Relaxed structures from a DFT study of Co at the Σ7 (321)[-111] symmetric tilt grain boundary in bcc W

They can include metastable forms and reference structures, such as a clean host or a free molecule. Learned potentials proposed many of the starting structures, and made any amorphous part.

A bicrystal and its third vector (W60), relaxed in r2SCAN:
60
Lattice="5.4888 0 0 1.8296 6.8458 0 0 0 25.9838" pbc="T T T"
W 0.453 1.191 0.613
W 3.197 1.191 0.613
W 2.224 3.717 1.099
W 4.969 3.717 1.099
W 4.085 6.08 2.154
W 6.83 6.08 2.154
W 1.349 1.728 3.018
W 4.094 1.728 3.018
W 3.167 4.138 3.777
W 5.912 4.138 3.777
W 2.245 6.587 4.672
W 4.99 6.587 4.672
W 2.249 2.194 5.519
W 4.993 2.194 5.519
W 1.334 4.626 6.334
W 4.078 4.626 6.334
W 1.34 0.237 7.199
W 4.084 0.237 7.199
W 3.172 2.679 8.076
W 5.917 2.679 8.076
W 2.249 5.103 8.854
W 4.994 5.103 8.854
W 2.269 0.736 9.735
W 5.014 0.736 9.735
W 1.38 3.131 10.704
W 4.124 3.131 10.704
W 3.125 5.559 11.261
W 5.869 5.559 11.261
W 0.48 1.124 12.334
W 3.224 1.124 12.334
W 4.121 5.655 13.605
W 6.866 5.655 13.605
W 2.35 3.129 14.091
W 5.094 3.129 14.091
W 0.489 0.766 15.146
W 3.233 0.766 15.146
W 3.225 5.118 16.01
W 5.969 5.118 16.01
W 1.407 2.708 16.769
W 4.151 2.708 16.769
W 2.329 0.259 17.664
W 5.073 0.259 17.664
W 2.325 4.652 18.511
W 5.069 4.652 18.511
W 3.24 2.22 19.326
W 5.985 2.22 19.326
W 3.234 6.609 20.191
W 5.979 6.609 20.191
W 1.402 4.167 21.068
W 4.146 4.167 21.068
W 2.325 1.743 21.845
W 5.069 1.743 21.845
W 2.305 6.109 22.727
W 5.049 6.109 22.727
W 3.194 3.715 23.696
W 5.939 3.715 23.696
W 1.449 1.287 24.253
W 4.194 1.287 24.253
W 4.094 5.722 25.326
W 6.838 5.722 25.326
